Relaxed structures from a DFT study of Cu substituting for Ru at the Σ3 (112)[1-10] symmetric tilt grain boundary in CsCl-type RuAl

They can include metastable forms and reference structures, such as a clean host or a free molecule. Learned potentials proposed many of the starting structures, and made any amorphous part.

A periodic cell (Al64CuRu63), relaxed in r2SCAN:
128
Lattice="11.9321 0 0 0 11.9321 0 0 0 11.9321" pbc="T T T"
Ru 2.932 0.001 0.002
Ru 5.965 0 0.001
Ru 8.997 0 -0.001
Cu 11.931 0 0
Ru 11.93 2.932 0.001
Ru 2.982 2.983 0.001
Ru 5.965 2.982 0.001
Ru 8.948 2.984 0
Ru 2.98 5.966 0.001
Ru 5.965 5.966 0.001
Ru 8.949 5.966 0
Ru 11.931 5.966 0
Ru 2.982 8.949 0.001
Ru 8.947 8.949 0
Ru 5.965 8.95 0
Ru 11.931 9.001 0
Al 1.522 1.524 1.525
Al 4.468 1.487 1.487
Al 7.462 1.486 1.486
Al 10.405 1.524 1.524
Al 1.485 4.469 1.487
Al 4.473 4.474 1.49
Al 7.456 4.475 1.49
Al 10.444 4.469 1.487
Al 1.485 7.463 1.487
Al 4.474 7.458 1.49
Al 7.456 7.457 1.489
Al 10.444 7.463 1.487
Al 1.522 10.409 1.525
Al 4.468 10.446 1.487
Al 7.462 10.446 1.487
Al 10.406 10.409 1.524
Ru 11.929 0.001 2.934
Ru 2.982 0 2.982
Ru 5.965 0 2.982
Ru 8.948 0 2.983
Ru 2.993 2.995 2.995
Ru 5.965 2.981 2.982
Ru 8.936 2.995 2.995
Ru 11.931 2.983 2.983
Ru 2.98 5.966 2.982
Ru 5.965 5.966 2.981
Ru 8.95 5.966 2.982
Ru 11.931 5.966 2.983
Ru 2.993 8.937 2.995
Ru 8.936 8.938 2.995
Ru 11.931 8.949 2.983
Ru 5.965 8.951 2.982
Al 1.485 1.486 4.47
Al 4.473 1.489 4.475
Al 7.456 1.489 4.476
Al 10.444 1.486 4.471
Al 1.487 4.474 4.476
Al 4.478 4.478 4.479
Al 7.452 4.478 4.48
Al 10.442 4.474 4.476
Al 1.488 7.458 4.476
Al 4.477 7.454 4.479
Al 7.452 7.454 4.479
Al 10.442 7.459 4.476
Al 1.485 10.446 4.47
Al 4.473 10.444 4.475
Al 7.456 10.444 4.476
Al 10.444 10.446 4.47
Ru 2.981 0 5.966
Ru 5.965 0 5.966
Ru 8.949 0 5.967
Ru 11.931 0 5.966
Ru 2.98 2.981 5.966
Ru 5.965 2.98 5.966
Ru 8.95 2.981 5.967
Ru 11.93 2.982 5.966
Ru 2.979 5.966 5.967
Ru 5.965 5.966 5.966
Ru 8.95 5.966 5.966
Ru 11.931 5.966 5.966
Ru 2.98 8.951 5.966
Ru 5.965 8.953 5.966
Ru 8.949 8.951 5.967
Ru 11.931 8.951 5.967
Al 1.485 1.487 7.463
Al 4.473 1.489 7.457
Al 7.456 1.489 7.458
Al 10.444 1.486 7.463
Al 1.488 4.474 7.457
Al 4.477 4.478 7.454
Al 7.452 4.478 7.454
Al 10.442 4.475 7.457
Al 1.487 7.458 7.457
Al 4.477 7.454 7.453
Al 7.452 7.454 7.454
Al 10.442 7.458 7.457
Al 1.485 10.446 7.463
Al 4.473 10.444 7.457
Al 7.456 10.444 7.458
Al 10.444 10.446 7.463
Ru 2.981 0 8.95
Ru 2.993 2.995 8.938
Ru 8.936 2.995 8.938
Ru 11.93 2.983 8.95
Ru 2.993 8.937 8.938
Ru 8.937 8.938 8.938
Ru 0 -0.001 8.999
Ru 5.964 0 8.951
Ru 8.947 0 8.95
Ru 5.964 2.981 8.951
Ru 2.979 5.966 8.951
Ru 5.965 5.966 8.952
Ru 8.95 5.966 8.951
Ru 11.931 5.966 8.95
Ru 11.931 8.949 8.95
Ru 5.964 8.952 8.951
Al 1.523 1.524 10.409
Al 4.468 1.486 10.447
Al 7.461 1.487 10.446
Al 10.407 1.523 10.408
Al 1.485 4.469 10.446
Al 4.473 4.475 10.444
Al 7.456 4.475 10.443
Al 10.444 4.47 10.446
Al 1.486 7.463 10.446
Al 4.473 7.457 10.444
Al 7.456 7.458 10.444
Al 10.444 7.463 10.446
Al 1.524 10.409 10.409
Al 4.467 10.446 10.447
Al 7.461 10.445 10.446
Al 10.407 10.409 10.408

A periodic cell (Al88CuRu87), relaxed in r2SCAN with the first 24 atoms held:
176
Lattice="8.4373 5.1668 0 -8.4373 5.1668 0 0 0 27.0687" pbc="T T T"
Al 1.055 0.953 0
Ru -3.164 3.517 0
Ru 1.055 3.517 0
Ru 5.273 3.517 0
Al -3.164 6.119 0
Al 1.055 6.119 0
Al 5.273 6.119 0
Ru 1.055 8.684 0
Ru -5.273 5.135 1.256
Ru -1.054 5.135 1.256
Ru 3.164 5.135 1.256
Ru 7.382 5.135 1.256
Al -1.054 2.572 1.362
Al 3.164 2.572 1.362
Al -1.055 7.739 1.362
Al 3.164 7.739 1.362
Al -1.054 2.572 25.707
Al 3.164 2.572 25.707
Al -1.055 7.739 25.707
Al 3.164 7.739 25.707
Ru -5.273 5.135 25.813
Ru -1.054 5.135 25.813
Ru 3.164 5.135 25.813
Ru 7.382 5.135 25.813
Ru 1.053 1.683 2.457
Al -3.165 4.272 2.519
Al 1.053 4.272 2.517
Al 5.272 4.272 2.52
Ru -3.165 6.85 2.456
Ru 1.053 6.85 2.457
Ru 5.271 6.849 2.455
Al 1.053 9.439 2.517
Al -1.058 0.881 3.745
Ru -5.276 3.46 3.737
Ru -1.056 3.459 3.738
Ru 3.162 3.459 3.737
Al -5.275 6.049 3.746
Al -1.057 6.049 3.746
Al 3.163 6.048 3.746
Ru -1.055 8.626 3.737
Al -3.166 2.578 4.914
Al 1.054 2.581 4.923
Ru -7.385 5.171 4.93
Ru -3.165 5.172 4.934
Ru 1.055 5.171 4.93
Ru 5.272 5.17 4.935
Al -3.165 7.749 4.921
Al 1.053 7.747 4.923
Ru -1.056 1.752 6.169
Al -5.278 4.338 6.17
Al -1.051 4.338 6.171
Al 3.163 4.336 6.171
Ru -5.273 6.92 6.17
Ru -1.057 6.92 6.169
Ru 3.163 6.918 6.169
Al -1.056 9.503 6.172
Al 1.054 0.863 7.364
Ru -3.164 3.449 7.351
Ru 1.056 3.447 7.369
Ru 5.273 3.449 7.367
Al -3.164 6.032 7.374
Al 1.053 6.029 7.364
Al 5.273 6.031 7.372
Ru 1.053 8.614 7.368
Al -1.068 2.626 8.612
Al 3.168 2.618 8.616
Ru -5.276 5.196 8.604
Ru -1.053 5.195 8.606
Ru 3.164 5.195 8.604
Ru 7.381 5.195 8.605
Al -1.058 7.784 8.616
Al 3.178 7.793 8.612
Ru 1.034 1.755 9.787
Al -3.164 4.307 9.755
Al 1.056 4.332 9.794
Al 5.274 4.311 9.789
Ru -3.164 6.886 9.834
Ru 1.076 6.923 9.788
Ru 5.274 6.912 9.808
Al 1.054 9.498 9.794
Al -1.053 0.926 11.019
Al -5.321 6.116 10.98
Al -1.005 6.116 10.98
Al 3.164 6.093 11.018
Ru -5.253 3.538 11.099
Ru -1.074 3.539 11.099
Ru 3.162 3.511 11.079
Ru -1.052 8.677 11.079
Al -3.164 2.598 12.196
Al 1.044 2.631 12.168
Cu -3.163 5.254 12.184
Al -3.164 7.816 12.183
Al 1.065 7.798 12.168
Ru -7.372 5.234 12.288
Ru 1.045 5.233 12.289
Ru 5.273 5.221 12.275
Ru -1.058 1.664 13.533
Al 3.161 4.223 13.532
Ru -5.236 6.8 13.503
Ru -1.096 6.8 13.502
Ru 3.164 6.832 13.532
Al -1.052 9.389 13.531
Al -5.251 4.22 13.568
Al -1.078 4.219 13.566
Ru -7.382 5.163 14.801
Ru -3.165 5.184 14.794
Ru 1.051 5.162 14.8
Ru 5.272 5.187 14.791
Al -3.164 2.592 14.912
Al 1.077 2.551 14.88
Al -3.164 7.746 14.899
Al 1.033 7.718 14.88
Al -1.055 0.877 16.046
Ru -5.301 3.453 15.997
Ru -1.027 3.453 15.996
Ru 3.165 3.468 15.983
Al -5.265 6.036 16.036
Al -1.064 6.036 16.036
Al 3.163 6.043 16.045
Ru -1.055 8.635 15.983
Al -3.163 4.28 17.233
Ru 1.062 1.69 17.265
Al 1.061 4.268 17.288
Al 5.275 4.27 17.274
Ru -3.165 6.861 17.27
Ru 1.046 6.857 17.265
Ru 5.272 6.863 17.275
Al 1.051 9.435 17.288
Al -1.051 2.577 18.453
Al 3.165 2.579 18.451
Ru -5.27 5.154 18.463
Ru -1.058 5.154 18.462
Ru 3.165 5.156 18.46
Ru 7.382 5.155 18.461
Al -1.058 7.746 18.45
Al 3.158 7.744 18.453
Al 1.055 0.828 19.701
Ru -3.166 3.419 19.686
Ru 1.054 3.412 19.702
Ru 5.272 3.415 19.697
Al -3.164 6 19.7
Al 1.054 5.995 19.7
Al 5.273 5.998 19.705
Ru 1.052 8.579 19.702
Ru -1.055 1.723 20.898
Al -5.274 4.307 20.896
Al -1.058 4.307 20.896
Al 3.163 4.309 20.895
Ru -5.274 6.89 20.897
Ru -1.055 6.89 20.897
Ru 3.163 6.89 20.897
Al -1.058 9.476 20.895
Al -3.165 2.561 22.139
Al 1.054 2.558 22.148
Ru -7.385 5.149 22.136
Ru 1.052 5.149 22.135
Ru 5.271 5.149 22.138
Ru -3.166 5.15 22.135
Al -3.164 7.726 22.145
Al 1.055 7.724 22.148
Al -1.057 0.866 23.323
Ru -5.273 3.444 23.33
Ru -1.057 3.444 23.329
Ru 3.164 3.445 23.329
Al -5.277 6.033 23.322
Al -1.057 6.033 23.322
Al 3.161 6.034 23.322
Ru -1.056 8.611 23.329
Ru 1.053 1.672 24.613
Al -3.164 4.262 24.551
Al 1.054 4.261 24.55
Al 5.273 4.262 24.552
Ru -3.166 6.84 24.612
Ru 1.053 6.839 24.613
Ru 5.271 6.841 24.612
Al 1.054 9.428 24.551

A periodic cell (Al88CuRu87), relaxed in r2SCAN with the first 24 atoms held:
176
Lattice="8.4373 5.1668 0 -8.4373 5.1668 0 0 0 27.0687" pbc="T T T"
Al 1.055 0.953 0
Ru -3.164 3.517 0
Ru 1.055 3.517 0
Ru 5.273 3.517 0
Al -3.164 6.119 0
Al 1.055 6.119 0
Al 5.273 6.119 0
Ru 1.055 8.684 0
Ru -5.273 5.135 1.256
Ru -1.054 5.135 1.256
Ru 3.164 5.135 1.256
Ru 7.382 5.135 1.256
Al -1.054 2.572 1.362
Al 3.164 2.572 1.362
Al -1.055 7.739 1.362
Al 3.164 7.739 1.362
Al -1.054 2.572 25.707
Al 3.164 2.572 25.707
Al -1.055 7.739 25.707
Al 3.164 7.739 25.707
Ru -5.273 5.135 25.813
Ru -1.054 5.135 25.813
Ru 3.164 5.135 25.813
Ru 7.382 5.135 25.813
Ru 1.053 1.678 2.456
Al -3.166 4.266 2.516
Al 1.053 4.267 2.516
Al 5.272 4.266 2.517
Ru -3.165 6.845 2.456
Ru 1.053 6.845 2.455
Ru 5.272 6.845 2.456
Al 1.053 9.434 2.517
Al -1.057 0.875 3.746
Ru -5.275 3.452 3.738
Ru -1.057 3.452 3.737
Ru 3.162 3.452 3.737
Al -5.276 6.041 3.745
Al -1.057 6.042 3.746
Al 3.162 6.041 3.745
Ru -1.056 8.619 3.738
Al -3.165 2.569 4.921
Al 1.051 2.57 4.921
Ru -7.384 5.161 4.93
Ru -3.166 5.16 4.93
Ru 1.054 5.16 4.93
Ru 5.272 5.16 4.93
Al -3.167 7.736 4.92
Al 1.054 7.736 4.921
Ru -1.057 1.735 6.17
Al -5.275 4.322 6.169
Al -1.055 4.319 6.166
Al 3.164 4.322 6.169
Ru -5.277 6.905 6.168
Ru -1.056 6.904 6.169
Ru 3.164 6.905 6.168
Al -1.056 9.489 6.172
Al 1.051 0.847 7.366
Ru -3.165 3.432 7.365
Ru 1.055 3.432 7.366
Ru 5.273 3.432 7.365
Al -3.167 6.015 7.361
Al 1.055 6.015 7.361
Al 5.274 6.013 7.366
Ru 1.053 8.6 7.365
Al -1.055 2.595 8.614
Al 3.163 2.599 8.613
Ru -5.274 5.176 8.599
Ru -1.056 5.173 8.594
Ru 3.163 5.175 8.6
Ru 7.381 5.169 8.611
Al -1.054 7.763 8.615
Al 3.165 7.766 8.613
Ru 1.052 1.715 9.797
Al -3.159 4.298 9.788
Al 1.05 4.298 9.788
Al 5.27 4.292 9.79
Ru -3.163 6.884 9.793
Ru 1.054 6.883 9.792
Ru 5.276 6.882 9.797
Al 1.058 9.459 9.79
Al -1.054 0.897 11.024
Al -5.275 6.073 11.016
Al -1.054 6.059 11.006
Al 3.167 6.073 11.016
Ru -5.256 3.499 11.067
Ru -1.055 3.497 11.082
Ru 3.147 3.499 11.068
Ru -1.054 8.629 11.109
Al -3.205 7.767 12.145
Al 1.095 7.767 12.145
Al -3.163 2.592 12.176
Al 1.052 2.591 12.176
Ru -7.38 5.187 12.272
Ru -3.149 5.209 12.279
Ru 1.04 5.208 12.28
Ru 5.27 5.187 12.271
Ru -1.057 1.667 13.534
Al -5.266 4.241 13.533
Al -1.056 4.211 13.534
Al 3.157 4.24 13.534
Ru -5.271 6.844 13.534
Cu -1.056 6.827 13.533
Ru 3.157 6.844 13.534
Al -1.056 9.442 13.533
Ru -7.381 5.193 14.794
Ru -3.151 5.214 14.787
Ru 1.038 5.215 14.785
Ru 5.269 5.192 14.795
Al -3.162 2.597 14.89
Al 1.052 2.597 14.89
Al -3.205 7.773 14.921
Al 1.096 7.773 14.921
Al -1.056 0.901 16.044
Ru -5.256 3.503 15.999
Ru -1.054 3.502 15.984
Ru 3.147 3.503 15.999
Ru -1.054 8.634 15.957
Al -5.276 6.077 16.052
Al -1.055 6.064 16.061
Al 3.165 6.077 16.052
Ru 1.051 1.72 17.269
Al -3.158 4.302 17.279
Al 1.05 4.303 17.278
Al 5.271 4.297 17.277
Ru -3.164 6.888 17.274
Ru 1.053 6.888 17.274
Ru 5.274 6.887 17.269
Al 1.059 9.463 17.277
Al -1.056 2.599 18.453
Al 3.161 2.603 18.454
Ru -5.272 5.18 18.468
Ru -1.054 5.177 18.473
Ru 3.163 5.179 18.467
Ru 7.383 5.173 18.457
Al -1.056 7.767 18.452
Al 3.164 7.77 18.454
Al 1.053 0.849 19.702
Ru -3.166 3.435 19.702
Ru 1.052 3.435 19.701
Ru 5.272 3.435 19.702
Al -3.166 6.018 19.707
Al 1.057 6.018 19.707
Al 5.275 6.016 19.701
Ru 1.051 8.602 19.703
Ru -1.055 1.737 20.898
Al -5.277 4.325 20.899
Al -1.057 4.322 20.902
Al 3.162 4.325 20.899
Ru -5.275 6.907 20.901
Ru -1.055 6.907 20.899
Ru 3.165 6.907 20.901
Al -1.057 9.492 20.896
Al -3.163 2.57 22.147
Al 1.052 2.571 22.147
Ru -7.385 5.162 22.138
Ru -3.167 5.161 22.139
Ru 1.053 5.162 22.139
Ru 5.271 5.161 22.138
Al -3.165 7.737 22.148
Al 1.055 7.737 22.148
Al -1.058 0.875 23.322
Ru -5.274 3.453 23.331
Ru -1.056 3.452 23.332
Ru 3.163 3.453 23.331
Al -5.277 6.042 23.323
Al -1.058 6.042 23.322
Al 3.161 6.042 23.323
Ru -1.055 8.619 23.331
Ru 1.053 1.678 24.614
Al -3.165 4.267 24.552
Al 1.054 4.267 24.552
Al 5.273 4.267 24.551
Ru -3.166 6.845 24.613
Ru 1.052 6.845 24.614
Ru 5.271 6.845 24.613
Al 1.054 9.433 24.552

A periodic cell (Al88CuRu87), relaxed in r2SCAN with the first 24 atoms held:
176
Lattice="8.4373 5.1668 0 -8.4373 5.1668 0 0 0 27.0687" pbc="T T T"
Al 1.055 0.953 0
Ru -3.164 3.517 0
Ru 1.055 3.517 0
Ru 5.273 3.517 0
Al -3.164 6.119 0
Al 1.055 6.119 0
Al 5.273 6.119 0
Ru 1.055 8.684 0
Ru -5.273 5.135 1.256
Ru -1.054 5.135 1.256
Ru 3.164 5.135 1.256
Ru 7.382 5.135 1.256
Al -1.054 2.572 1.362
Al 3.164 2.572 1.362
Al -1.055 7.739 1.362
Al 3.164 7.739 1.362
Al -1.054 2.572 25.707
Al 3.164 2.572 25.707
Al -1.055 7.739 25.707
Al 3.164 7.739 25.707
Ru -5.273 5.135 25.813
Ru -1.054 5.135 25.813
Ru 3.164 5.135 25.813
Ru 7.382 5.135 25.813
Ru 1.052 1.677 2.457
Al -3.163 4.265 2.517
Al 1.051 4.265 2.516
Al 5.271 4.266 2.518
Ru -3.168 6.845 2.456
Ru 1.055 6.845 2.456
Ru 5.272 6.844 2.456
Al 1.054 9.432 2.518
Al -1.057 0.872 3.749
Ru -1.056 3.444 3.742
Ru -5.273 3.451 3.738
Ru 3.16 3.451 3.738
Al -5.277 6.039 3.746
Al -1.057 6.032 3.731
Al 3.164 6.04 3.746
Ru -1.056 8.616 3.74
Al -3.163 2.566 4.924
Al 1.05 2.565 4.924
Ru -7.385 5.158 4.932
Ru -3.166 5.158 4.93
Ru 1.054 5.157 4.929
Ru 5.273 5.159 4.933
Al -3.171 7.736 4.922
Al 1.059 7.736 4.922
Ru -1.056 6.893 6.139
Ru -1.056 1.726 6.176
Al -5.274 4.318 6.171
Al -1.055 4.311 6.171
Al 3.163 4.318 6.171
Ru -5.277 6.899 6.17
Ru 3.166 6.899 6.171
Al -1.055 9.482 6.181
Al 1.053 0.841 7.374
Ru -3.164 3.428 7.366
Ru 1.055 3.428 7.367
Ru 5.269 3.433 7.37
Al -3.152 6.018 7.361
Al 1.042 6.018 7.361
Al 5.274 6.008 7.374
Ru 1.059 8.599 7.37
Al -1.055 7.735 8.539
Al -1.054 2.586 8.616
Al 3.165 2.602 8.616
Ru 7.382 5.139 8.648
Ru -5.249 5.183 8.597
Ru -1.055 5.168 8.604
Ru 3.139 5.183 8.597
Al 3.163 7.769 8.616
Ru 1.054 1.712 9.801
Al -3.16 4.293 9.792
Al 1.051 4.294 9.793
Al 5.222 4.31 9.765
Ru -3.132 6.907 9.812
Ru 1.023 6.907 9.811
Ru 5.273 6.878 9.801
Al 1.107 9.476 9.765
Al -1.055 0.938 11.024
Al -1.053 6.012 11.021
Al -5.273 6.057 11.019
Al 3.164 6.057 11.019
Ru -5.272 3.48 11.076
Ru -1.055 3.484 11.082
Ru 3.163 3.48 11.076
Cu -1.055 8.642 11.054
Al -3.162 2.58 12.178
Al 1.052 2.581 12.178
Ru -7.42 5.153 12.235
Ru 5.309 5.151 12.236
Al -3.206 7.737 12.196
Al 1.095 7.738 12.195
Ru -3.159 5.196 12.275
Ru 1.049 5.197 12.275
Ru -1.057 1.664 13.535
Al -5.289 4.22 13.526
Al -1.056 4.248 13.542
Al 3.175 4.22 13.527
Ru -5.309 6.81 13.537
Ru 3.195 6.81 13.536
Ru -1.056 6.88 13.497
Al -1.056 9.427 13.578
Ru -7.383 5.215 14.808
Ru -3.178 5.215 14.793
Ru 1.063 5.216 14.795
Ru 5.268 5.215 14.809
Al -3.155 2.611 14.896
Al 1.046 2.612 14.896
Al -3.173 7.78 14.893
Al 1.064 7.781 14.893
Al -1.056 0.909 16.049
Ru -5.266 3.499 15.987
Ru -1.054 3.506 15.989
Ru 3.158 3.499 15.987
Al -1.057 6.078 16.023
Ru -1.054 8.656 15.997
Al -5.281 6.079 16.058
Al 3.169 6.079 16.058
Ru 1.05 1.729 17.275
Al -3.162 4.304 17.281
Al 1.056 4.304 17.281
Al 5.272 4.305 17.273
Ru -3.163 6.891 17.267
Ru 1.051 6.891 17.267
Ru 5.276 6.895 17.275
Al 1.059 9.472 17.272
Al -1.057 2.61 18.458
Al 3.163 2.607 18.453
Ru -5.273 5.182 18.467
Ru -1.054 5.187 18.459
Ru 3.165 5.182 18.466
Ru 7.383 5.182 18.463
Al -1.056 7.773 18.458
Al 3.161 7.773 18.453
Al 1.054 0.853 19.705
Ru -3.167 3.439 19.702
Ru 1.054 3.438 19.702
Ru 5.271 3.438 19.699
Al -3.163 6.021 19.704
Al 1.055 6.02 19.704
Al 5.274 6.02 19.705
Ru 1.053 8.605 19.699
Ru -1.055 1.743 20.9
Al -5.276 4.327 20.9
Al -1.057 4.328 20.895
Al 3.162 4.327 20.899
Ru -5.274 6.909 20.899
Ru -1.054 6.909 20.901
Ru 3.164 6.909 20.899
Al -1.057 9.493 20.897
Al -3.164 2.573 22.148
Al 1.055 2.572 22.148
Ru -7.385 5.164 22.138
Ru -3.166 5.164 22.138
Ru 1.052 5.164 22.138
Ru 5.271 5.163 22.138
Al -3.164 7.739 22.146
Al 1.055 7.74 22.146
Al -1.058 0.877 23.323
Ru -5.274 3.454 23.332
Ru -1.055 3.454 23.33
Ru 3.164 3.454 23.331
Al -5.276 6.043 23.323
Al -1.058 6.043 23.324
Al 3.161 6.044 23.323
Ru -1.055 8.62 23.331
Ru 1.053 1.679 24.614
Al -3.164 4.268 24.551
Al 1.054 4.268 24.552
Al 5.273 4.268 24.551
Ru -3.166 6.846 24.614
Ru 1.053 6.846 24.613
Ru 5.272 6.846 24.614
Al 1.054 9.435 24.551

A slab (Al88CuRu87, net moment 7.8 μB), relaxed in r2SCAN with the first 24 atoms held:
176
Lattice="8.4373 5.1668 0 -8.4373 5.1668 0 0 0 38.54" pbc="T T F"
Al -1.054 2.571 17.3
Al 3.165 2.571 17.3
Al -1.054 7.738 17.3
Al 3.165 7.738 17.3
Ru -5.272 5.135 17.399
Ru -1.054 5.135 17.399
Ru 3.165 5.136 17.399
Ru 7.383 5.135 17.399
Al 1.055 0.956 18.665
Ru -3.163 3.521 18.657
Ru 1.055 3.522 18.657
Ru 5.274 3.521 18.657
Al -3.163 6.123 18.665
Al 1.055 6.123 18.665
Al 5.274 6.123 18.665
Ru 1.055 8.688 18.657
Ru -5.272 5.139 19.915
Ru -1.054 5.139 19.915
Ru 3.165 5.139 19.915
Ru 7.383 5.139 19.915
Al -1.054 2.576 20.02
Al 3.165 2.576 20.02
Al -1.054 7.743 20.02
Al 3.165 7.743 20.02
Al 1.056 2.445 6.488
Ru -7.372 5.056 6.539
Ru 1.052 5.056 6.541
Ru -3.163 5.196 6.483
Al 1.053 7.612 6.487
Al -3.164 7.755 6.541
Al -3.163 2.681 6.553
Cu 5.276 5.095 6.662
Ru -5.313 3.547 7.53
Ru -1.014 3.546 7.53
Ru 3.134 3.54 7.528
Ru -1.026 8.707 7.528
Al -1.032 0.951 7.634
Al -5.244 6.112 7.648
Al -1.08 6.111 7.647
Al 3.148 6.12 7.635
Ru 5.275 6.883 8.807
Ru 1.064 1.708 8.869
Al -3.162 4.321 8.858
Al 1.056 4.288 8.923
Al 5.274 4.266 8.95
Ru -3.163 6.909 8.882
Ru 1.049 6.874 8.868
Al 1.055 9.455 8.921
Al -1.055 2.61 10.012
Al 3.165 2.618 10.03
Ru 3.171 5.189 10.049
Ru 7.377 5.189 10.049
Al -1.052 7.784 10.029
Al 3.168 7.776 10.012
Ru -5.269 5.181 10.069
Ru -1.058 5.181 10.069
Al 1.051 0.843 11.297
Ru -3.164 3.437 11.27
Ru 1.05 3.422 11.294
Ru 5.274 3.433 11.313
Al -3.163 6.021 11.299
Al 1.061 6.01 11.297
Al 5.274 6.022 11.284
Ru 1.061 8.589 11.293
Ru -1.058 1.732 12.477
Al -5.27 4.313 12.494
Al -1.058 4.314 12.494
Al 3.16 4.32 12.486
Ru -5.276 6.897 12.479
Ru -1.05 6.898 12.48
Ru 3.168 6.899 12.477
Al -1.05 9.488 12.486
Al -3.164 2.571 13.728
Al 1.052 2.564 13.738
Ru -7.383 5.155 13.729
Ru -3.164 5.157 13.726
Ru 1.054 5.155 13.729
Ru 5.273 5.159 13.726
Al -3.163 7.73 13.745
Al 1.059 7.731 13.737
Al -1.056 0.875 14.908
Ru -5.274 3.449 14.923
Ru -1.054 3.45 14.924
Ru 3.163 3.451 14.919
Al -5.275 6.04 14.909
Al -1.056 6.041 14.909
Al 3.163 6.041 14.907
Ru -1.053 8.618 14.919
Al -3.165 4.266 16.139
Al 1.055 4.267 16.142
Al 5.273 4.266 16.14
Al 1.054 9.434 16.142
Ru 1.053 1.68 16.206
Ru -3.165 6.844 16.205
Ru 1.054 6.847 16.206
Ru 5.272 6.846 16.204
Ru 1.054 1.69 21.119
Ru -3.165 6.856 21.119
Ru 1.054 6.856 21.119
Ru 5.272 6.857 21.119
Al -3.164 4.277 21.177
Al 1.055 4.277 21.177
Al 5.273 4.277 21.177
Al 1.054 9.444 21.177
Al -1.056 0.877 22.4
Ru -5.273 3.458 22.395
Ru -1.055 3.458 22.395
Ru 3.164 3.458 22.395
Al -5.275 6.044 22.4
Al -1.056 6.044 22.4
Al 3.163 6.044 22.4
Ru -1.055 8.624 22.395
Al -3.164 2.584 23.592
Al 1.055 2.584 23.592
Ru -7.383 5.172 23.595
Ru -3.164 5.172 23.595
Ru 1.054 5.172 23.595
Ru 5.273 5.172 23.595
Al -3.164 7.751 23.592
Al 1.055 7.751 23.592
Ru -1.054 1.735 24.824
Al -5.273 4.319 24.824
Al -1.054 4.318 24.824
Al 3.164 4.319 24.824
Ru -5.272 6.902 24.824
Ru -1.054 6.902 24.824
Ru 3.165 6.902 24.823
Al -1.054 9.485 24.824
Al 1.056 0.861 26.032
Ru -3.163 3.444 26.049
Ru 1.056 3.444 26.049
Ru 5.274 3.444 26.049
Al -3.163 6.028 26.032
Al 1.056 6.028 26.032
Al 5.275 6.028 26.032
Ru 1.056 8.611 26.049
Al -1.053 2.589 27.25
Al 3.165 2.589 27.251
Ru -5.272 5.167 27.255
Ru -1.053 5.167 27.255
Ru 3.165 5.167 27.255
Ru 7.384 5.167 27.255
Al -1.053 7.756 27.251
Al 3.165 7.756 27.25
Ru 1.056 1.743 28.466
Al -3.162 4.339 28.51
Al 1.057 4.339 28.51
Al 5.275 4.339 28.51
Ru -3.163 6.91 28.466
Ru 1.056 6.91 28.466
Ru 5.275 6.91 28.466
Al 1.057 9.506 28.51
Al -1.054 0.86 29.638
Al -5.272 6.027 29.638
Al -1.054 6.026 29.638
Al 3.165 6.027 29.638
Ru -5.272 3.454 29.677
Ru -1.053 3.454 29.677
Ru 3.165 3.454 29.677
Ru -1.053 8.62 29.677
Al -3.162 2.676 30.885
Al 1.057 2.676 30.885
Al -3.162 7.843 30.885
Al 1.057 7.843 30.885
Ru -7.383 5.277 31.017
Ru -3.164 5.277 31.017
Ru 1.054 5.277 31.017
Ru 5.273 5.277 31.017
Ru -1.053 1.644 32.009
Al -5.274 4.206 32.041
Al -1.056 4.206 32.042
Al 3.163 4.206 32.041
Ru -5.272 6.811 32.009
Ru -1.053 6.811 32.009
Ru 3.166 6.811 32.009
Al -1.056 9.373 32.042
